Relaxed structures from a DFT study of these cases:
- tetraisopropoxohafnium adsorbed on methylated amorphous SiO2 (a model of SiOCH), with 2.8 Si-CH3 and 1.4 OH per nm²
- the reaction O-H* + Hf(OiPr)4 → O-Hf(OiPr)3* + iPrOH (Hf(OiPr)4 = tetraisopropoxohafnium) on methylated amorphous SiO2 (a model of SiOCH), with 2.8 Si-CH3 and 1.4 OH per nm²

They can include metastable forms and reference structures, such as a clean host or a free molecule. Learned potentials proposed many of the starting structures, and made any amorphous part.

A slab (C4H20O56Si29), relaxed in r2SCAN+rVV10 with the first 34 atoms held:
109
Lattice="12.0481 0 0 -0.1842 12.0409 0 0 0 35" pbc="T T F"
H 6.495 8.504 6
H 1.397 2.37 6.221
H 5.891 4.253 6.189
H 11.44 11.547 6.236
O 0.269 11.59 6.618
O 0.771 2.226 6.933
O 8.161 3.645 7.092
H 10.634 4.226 7.212
Si 6.606 3.958 7.436
Si 6.571 8.685 7.449
Si 0.771 0.764 7.654
O 7.192 10.182 7.744
H 2.94 4.14 7.884
Si 9.444 3.98 8.027
O 5.941 2.668 8.148
O 7.549 7.546 8.092
O 5.076 8.57 8.086
O 2.237 0.405 8.21
O 6.488 5.182 8.481
O 9.145 0.083 8.704
O 11.695 0.874 8.784
O 9.067 5.368 8.81
O 3.884 10.753 8.875
O 9.703 2.679 8.951
Si 7.654 6.183 8.968
Si 7.948 10.878 9
Si 3.326 0.06 9.346
Si 10.2 1.178 9.301
Si 4.285 9.267 9.312
O 8.806 9.659 9.647
O 2.968 8.441 9.835
O 6.863 11.426 10.101
O 5.329 9.28 10.562
O 2.308 11.819 10.685
Si 3.015 4.298 9.331
O 3.012 5.893 9.469
O 4.473 1.163 9.661
Si 5.366 2.514 9.669
O 4.383 3.745 9.99
O 1.802 3.598 10.151
O 7.306 6.463 10.516
Si 2.85 7.024 10.581
O 6.535 2.623 10.809
O 10.323 1.087 10.904
Si 9.205 9.48 11.211
O 1.407 6.794 11.289
O 11.726 3.26 11.542
O 10.684 10.024 11.476
O 4.136 7.032 11.583
Si 1.298 3.315 11.667
O 9.02 7.967 11.719
Si 7.094 11.465 11.714
Si 10.465 2.334 11.926
O 9.038 3.156 11.867
Si 4.968 8.402 11.919
Si 7.577 2.411 12.036
Si 7.674 7.092 11.951
Si 2.006 0.293 12.134
O 7.933 0.845 12.07
O 8.18 10.352 12.095
O 1.965 1.928 12.214
O 0.315 11.83 12.334
O 6.409 7.965 12.517
O 1.682 4.575 12.644
O 5.864 11.26 12.741
Si 1.156 6.124 12.751
Si 11.435 10.602 12.783
O 3.976 9.248 12.869
O 8.004 5.962 13.034
O 0.271 9.352 13.292
O 2.738 11.615 13.259
O 10.753 1.819 13.417
O 11.693 6.13 13.352
O 7.074 2.763 13.538
H 9.203 3.883 13.746
O 1.927 7.17 13.743
O 10.392 11.236 13.871
Si 3.353 10.28 13.959
Si 1.134 8.479 14.352
Si 5.965 11.242 14.407
Si 10.319 0.687 14.491
O 9.167 4.276 14.628
Si 8.499 5.771 14.575
H 7.069 9.113 14.71
H 8.28 10.386 14.725
O 6.23 0.725 14.921
O 8.784 1.033 14.857
Si 7.373 1.868 14.907
Si 11.3 6.482 14.932
O 2.265 9.497 14.882
O 4.533 10.712 14.949
O 9.709 6.803 14.961
C 7.276 10.129 15.049
H 6.231 5.45 15.432
O 0.061 7.848 15.386
H 11.426 4.164 15.702
C 7.094 6.05 15.723
H 6.8 7.101 15.681
O 11.263 0.749 15.804
H 0.878 5.047 16.049
C 11.836 5.114 16.042
H 7.243 10.14 16.142
H 11.204 1.52 16.37
C 7.209 2.774 16.494
H 6.277 3.338 16.537
H 8.04 3.444 16.695
H 7.348 5.82 16.758
H 11.509 5.294 17.068
H 7.168 2.017 17.281

A slab (C13H40HfO59Si29), relaxed in r2SCAN+rVV10 with the first 34 atoms held:
142
Lattice="12.0481 0 0 -0.1842 12.0409 0 0 0 35" pbc="T T F"
H 6.495 8.504 6
H 1.397 2.37 6.221
H 5.891 4.253 6.189
H 11.44 11.547 6.236
O 0.269 11.59 6.618
O 0.771 2.226 6.933
O 8.161 3.645 7.092
H 10.634 4.226 7.212
Si 6.606 3.958 7.436
Si 6.571 8.685 7.449
Si 0.771 0.764 7.654
O 7.192 10.182 7.744
H 2.94 4.14 7.884
Si 9.444 3.98 8.027
O 5.941 2.668 8.148
O 7.549 7.546 8.092
O 5.076 8.57 8.086
O 2.237 0.405 8.21
O 6.488 5.182 8.481
O 9.145 0.083 8.704
O 11.695 0.874 8.784
O 9.067 5.368 8.81
O 3.884 10.753 8.875
O 9.703 2.679 8.951
Si 7.654 6.183 8.968
Si 7.948 10.878 9
Si 3.326 0.06 9.346
Si 10.2 1.178 9.301
Si 4.285 9.267 9.312
O 8.806 9.659 9.647
O 2.968 8.441 9.835
O 6.863 11.426 10.101
O 5.329 9.28 10.562
O 2.308 11.819 10.685
Si 3.012 4.297 9.33
O 3.013 5.893 9.464
O 4.474 1.163 9.663
Si 5.366 2.516 9.669
O 4.38 3.744 9.99
O 1.799 3.6 10.151
O 7.312 6.464 10.518
Si 2.851 7.022 10.577
O 6.539 2.638 10.803
O 10.324 1.087 10.904
Si 9.205 9.485 11.213
O 1.409 6.789 11.285
O 10.682 10.036 11.475
O 11.73 3.254 11.551
O 4.138 7.029 11.579
Si 1.301 3.313 11.669
O 9.022 7.972 11.723
Si 7.093 11.468 11.714
Si 10.469 2.326 11.937
O 9.043 3.154 11.878
Si 4.97 8.399 11.916
Si 7.576 2.418 12.032
Si 7.678 7.094 11.954
Si 2.01 0.295 12.133
O 7.925 0.852 12.052
O 8.179 10.356 12.097
O 1.976 1.929 12.215
O 0.32 11.836 12.338
O 6.41 7.967 12.518
O 1.692 4.574 12.644
Si 1.162 6.12 12.748
O 5.866 11.262 12.745
Si 11.433 10.612 12.785
O 3.975 9.243 12.865
O 8.002 5.969 13.043
O 0.275 9.356 13.278
O 2.747 11.616 13.256
O 10.76 1.81 13.425
O 11.702 6.123 13.353
O 7.056 2.764 13.529
H 9.225 3.882 13.738
O 1.934 7.173 13.734
O 10.401 11.238 13.883
Si 3.357 10.277 13.952
Si 1.136 8.481 14.335
Si 5.961 11.25 14.41
Si 10.303 0.695 14.51
O 9.179 4.272 14.621
Si 8.51 5.764 14.578
H 8.276 10.384 14.719
O 8.735 0.985 14.785
H 7.05 9.123 14.768
O 6.188 0.737 14.924
Si 7.358 1.86 14.892
Si 11.312 6.479 14.932
O 2.261 9.503 14.876
O 9.721 6.8 14.96
O 4.534 10.699 14.95
C 7.275 10.147 15.068
O 0.067 7.855 15.375
H 6.247 5.461 15.47
H 6.853 7.096 15.747
H 2.229 0.436 15.818
C 7.127 6.039 15.754
O 11.128 0.862 15.864
H 11.362 4.2 15.893
H 0.899 4.999 15.962
C 11.869 5.148 16.073
H 7.259 10.196 16.161
H 3.819 1.023 16.321
H 2.39 2.065 16.486
C 7.252 2.754 16.488
C 2.755 1.039 16.563
H 6.334 3.338 16.565
H 8.107 3.398 16.669
H 7.403 5.776 16.777
H 9.584 8.958 16.807
H 11.69 5.456 17.105
H 7.225 1.991 17.272
H 2.309 10.449 17.373
Hf 11.292 0.617 17.808
H 11.004 8.557 17.778
C 9.925 8.726 17.817
H 3.877 11.037 17.928
C 2.494 0.481 17.951
H 9.438 7.802 18.14
C 2.801 11.094 18.104
O 1.104 0.532 18.221
H 9.825 4.637 18.253
O 10.187 11.056 18.293
H 2.99 1.116 18.697
O 10.499 2.114 18.719
C 9.61 9.863 18.772
H 8.521 10.015 18.805
H 0.213 4.117 18.964
H 8.499 3.823 19.098
H 2.586 10.721 19.106
C 9.503 4.233 19.216
C 10.47 3.153 19.673
C 11.875 3.691 19.893
H 9.464 5.048 19.941
H 0.498 2.89 20.206
H 11.194 9.436 20.163
C 10.111 9.585 20.18
H 10.1 2.729 20.617
H 9.644 8.686 20.586
H 11.879 4.469 20.66
H 9.885 10.423 20.841

A slab (C13H40HfO59Si29), relaxed in r2SCAN+rVV10 with the first 34 atoms held:
142
Lattice="12.0481 0 0 -0.1842 12.0409 0 0 0 35" pbc="T T F"
H 6.495 8.504 6
H 1.397 2.37 6.221
H 5.891 4.253 6.189
H 11.44 11.547 6.236
O 0.269 11.59 6.618
O 0.771 2.226 6.933
O 8.161 3.645 7.092
H 10.634 4.226 7.212
Si 6.606 3.958 7.436
Si 6.571 8.685 7.449
Si 0.771 0.764 7.654
O 7.192 10.182 7.744
H 2.94 4.14 7.884
Si 9.444 3.98 8.027
O 5.941 2.668 8.148
O 7.549 7.546 8.092
O 5.076 8.57 8.086
O 2.237 0.405 8.21
O 6.488 5.182 8.481
O 9.145 0.083 8.704
O 11.695 0.874 8.784
O 9.067 5.368 8.81
O 3.884 10.753 8.875
O 9.703 2.679 8.951
Si 7.654 6.183 8.968
Si 7.948 10.878 9
Si 3.326 0.06 9.346
Si 10.2 1.178 9.301
Si 4.285 9.267 9.312
O 8.806 9.659 9.647
O 2.968 8.441 9.835
O 6.863 11.426 10.101
O 5.329 9.28 10.562
O 2.308 11.819 10.685
Si 3.014 4.298 9.329
O 3.016 5.893 9.459
O 4.473 1.164 9.662
Si 5.365 2.515 9.668
O 4.381 3.745 9.99
O 1.801 3.601 10.15
O 7.312 6.459 10.52
Si 2.852 7.021 10.573
O 6.535 2.633 10.805
O 10.322 1.088 10.903
Si 9.199 9.485 11.216
O 1.408 6.787 11.276
O 11.724 3.262 11.535
O 10.672 10.037 11.499
O 4.137 7.028 11.576
Si 1.295 3.314 11.664
O 9.019 7.97 11.721
Si 7.089 11.469 11.715
Si 10.464 2.335 11.926
O 9.036 3.158 11.869
Si 4.969 8.396 11.915
Si 7.573 2.416 12.033
Si 7.677 7.09 11.956
Si 2.002 0.291 12.131
O 7.926 0.851 12.056
O 8.169 10.351 12.099
O 1.964 1.926 12.21
O 0.314 11.828 12.34
O 6.408 7.961 12.517
O 1.684 4.573 12.643
Si 1.158 6.121 12.74
O 5.858 11.269 12.744
Si 11.424 10.613 12.808
O 3.976 9.241 12.867
O 8.005 5.971 13.049
O 11.695 6.134 13.338
O 0.251 9.354 13.317
O 2.735 11.607 13.256
O 10.759 1.827 13.414
O 7.055 2.763 13.531
H 9.214 3.881 13.736
O 1.932 7.173 13.726
O 10.409 11.259 13.911
Si 3.353 10.272 13.953
Si 1.132 8.468 14.351
Si 5.958 11.249 14.409
Si 10.317 0.725 14.518
O 9.172 4.267 14.621
Si 8.51 5.762 14.585
H 7.061 9.122 14.714
H 8.273 10.397 14.737
O 8.75 1.004 14.802
O 6.204 0.734 14.927
Si 7.366 1.864 14.897
Si 11.316 6.453 14.928
O 2.263 9.493 14.881
O 4.525 10.71 14.948
O 9.727 6.787 14.975
H 2.557 1.444 15.061
C 7.267 10.137 15.057
H 4.037 2.393 15.199
H 2.457 3.205 15.228
O 0.081 7.817 15.396
C 3.004 2.316 15.545
H 6.254 5.44 15.49
H 11.532 4.104 15.59
H 6.833 7.09 15.732
O 11.165 0.937 15.848
C 7.125 6.038 15.76
C 11.865 5.059 15.997
H 0.907 5.05 16.075
H 7.229 10.145 16.149
C 7.242 2.762 16.49
H 6.323 3.344 16.564
H 8.095 3.409 16.673
H 10.797 9.991 16.702
H 7.408 5.799 16.786
H 11.466 5.151 17.009
H 3.254 0.015 17.059
C 2.942 2.145 17.052
H 4.736 0.955 17.233
H 7.214 2.001 17.274
H 1.251 9.85 17.328
C 3.684 0.907 17.522
O 1.588 2.067 17.454
H 3.373 3.032 17.538
Hf 11.886 1.323 17.632
C 10.552 9.781 17.746
H 10.418 8.701 17.846
H 9.609 10.273 17.99
H 9.658 4.961 18.448
C 0.951 9.63 18.355
H 0.891 8.545 18.466
O 11.78 11.682 18.531
H 3.613 0.804 18.606
O 10.746 2.53 18.616
C 11.661 10.279 18.659
H 8.449 3.802 19.021
H 1.721 10.01 19.027
C 9.347 4.352 19.301
H 0.048 4.743 19.304
C 10.459 3.394 19.695
H 11.389 10.072 19.703
C 11.721 4.125 20.123
H 9.101 5.019 20.13
H 0.455 3.415 20.396
H 10.107 2.776 20.533
H 11.525 4.769 20.983

A slab (C16H48HfO60Si29), relaxed in r2SCAN+rVV10 with the first 34 atoms held:
154
Lattice="12.0481 0 0 -0.1842 12.0409 0 0 0 35" pbc="T T F"
H 6.495 8.504 6
H 1.397 2.37 6.221
H 5.891 4.253 6.189
H 11.44 11.547 6.236
O 0.269 11.59 6.618
O 0.771 2.226 6.933
O 8.161 3.645 7.092
H 10.634 4.226 7.212
Si 6.606 3.958 7.436
Si 6.571 8.685 7.449
Si 0.771 0.764 7.654
O 7.192 10.182 7.744
H 2.94 4.14 7.884
Si 9.444 3.98 8.027
O 5.941 2.668 8.148
O 7.549 7.546 8.092
O 5.076 8.57 8.086
O 2.237 0.405 8.21
O 6.488 5.182 8.481
O 9.145 0.083 8.704
O 11.695 0.874 8.784
O 9.067 5.368 8.81
O 3.884 10.753 8.875
O 9.703 2.679 8.951
Si 7.654 6.183 8.968
Si 7.948 10.878 9
Si 3.326 0.06 9.346
Si 10.2 1.178 9.301
Si 4.285 9.267 9.312
O 8.806 9.659 9.647
O 2.968 8.441 9.835
O 6.863 11.426 10.101
O 5.329 9.28 10.562
O 2.308 11.819 10.685
Si 3.022 4.296 9.33
O 3.014 5.891 9.469
O 4.473 1.164 9.662
Si 5.371 2.513 9.672
O 4.392 3.748 9.991
O 1.813 3.586 10.145
O 7.3 6.464 10.514
Si 2.847 7.023 10.579
O 6.536 2.618 10.819
O 10.327 1.089 10.901
Si 9.194 9.481 11.218
O 1.403 6.786 11.284
O 11.733 3.265 11.526
O 10.664 10.036 11.507
O 4.13 7.034 11.585
Si 1.304 3.311 11.66
O 9.015 7.964 11.718
Si 7.089 11.471 11.715
Si 10.471 2.34 11.918
O 9.042 3.16 11.861
Si 7.669 7.09 11.949
Si 4.966 8.401 11.92
Si 7.587 2.408 12.041
Si 1.998 0.289 12.129
O 7.946 0.843 12.065
O 8.156 10.34 12.1
O 1.967 1.924 12.219
O 0.309 11.831 12.329
O 6.406 7.963 12.517
O 1.704 4.569 12.634
Si 1.163 6.112 12.748
O 5.854 11.291 12.744
Si 11.428 10.614 12.808
O 3.986 9.242 12.889
O 7.984 5.956 13.03
O 2.733 11.598 13.241
O 0.267 9.357 13.303
O 10.768 1.833 13.403
O 11.705 6.086 13.355
O 7.093 2.748 13.55
O 1.932 7.173 13.728
H 9.225 3.895 13.755
O 10.425 11.264 13.918
Si 3.346 10.279 13.963
Si 1.125 8.468 14.35
Si 5.962 11.257 14.408
Si 10.368 0.736 14.529
O 9.157 4.289 14.635
Si 8.489 5.78 14.569
H 7.074 9.118 14.649
H 8.27 10.409 14.732
O 8.815 1.023 14.872
Si 7.414 1.865 14.926
Si 11.287 6.449 14.925
O 9.703 6.819 14.924
O 2.258 9.49 14.894
O 6.255 0.729 14.952
H 1.489 2.655 15.009
C 7.264 10.123 15.031
O 4.518 10.743 14.95
H 3.393 1.064 15.12
H 6.213 5.519 15.447
O 0.065 7.805 15.37
H 2.92 3.429 15.7
C 7.102 6.081 15.737
H 6.846 7.143 15.722
H 11.464 4.126 15.752
H 0.149 0.778 15.866
O 11.234 0.985 15.855
C 2.168 2.652 15.864
C 2.826 1.298 16.027
C 11.771 5.114 16.092
H 7.214 10.096 16.122
O 1.812 0.296 16.174
H 0.807 5.126 16.22
H 10.085 9.252 16.365
C 7.28 2.788 16.506
H 6.408 3.441 16.53
H 3.062 7.487 16.574
H 8.17 3.376 16.713
H 1.591 2.902 16.757
H 7.365 5.819 16.762
H 5.037 9.015 16.84
H 4.573 1.985 17.096
H 11.323 5.288 17.074
O 11.761 10.111 17.12
C 3.771 1.256 17.215
H 4.237 0.27 17.301
H 7.16 2.044 17.299
C 10.478 9.564 17.341
H 9.48 11.485 17.287
Hf 1.333 10.987 17.611
C 2.963 7.403 17.659
H 11.319 7.642 17.83
H 1.905 7.29 17.903
C 4.983 8.881 17.922
C 9.567 10.62 17.945
H 3.494 6.505 17.985
O 2.768 9.772 18.013
H 3.233 1.485 18.14
H 8.571 10.21 18.128
H 5.613 8.034 18.205
C 10.596 8.345 18.241
H 9.631 7.842 18.343
C 3.538 8.641 18.332
H 5.371 9.782 18.402
H 11.381 1.696 18.496
H 9.979 10.958 18.901
H 0.802 2.571 18.959
H 10.933 8.648 19.237
O 0.949 11.949 19.22
C 12.003 1.995 19.342
H 3.495 8.503 19.423
H 11.419 2.645 19.997
C 0.459 0.778 20.1
H 11.645 0.234 20.512
H 2.252 1.702 20.852
C 1.39 1.155 21.24
H 1.751 0.261 21.749
H 0.877 1.788 21.967
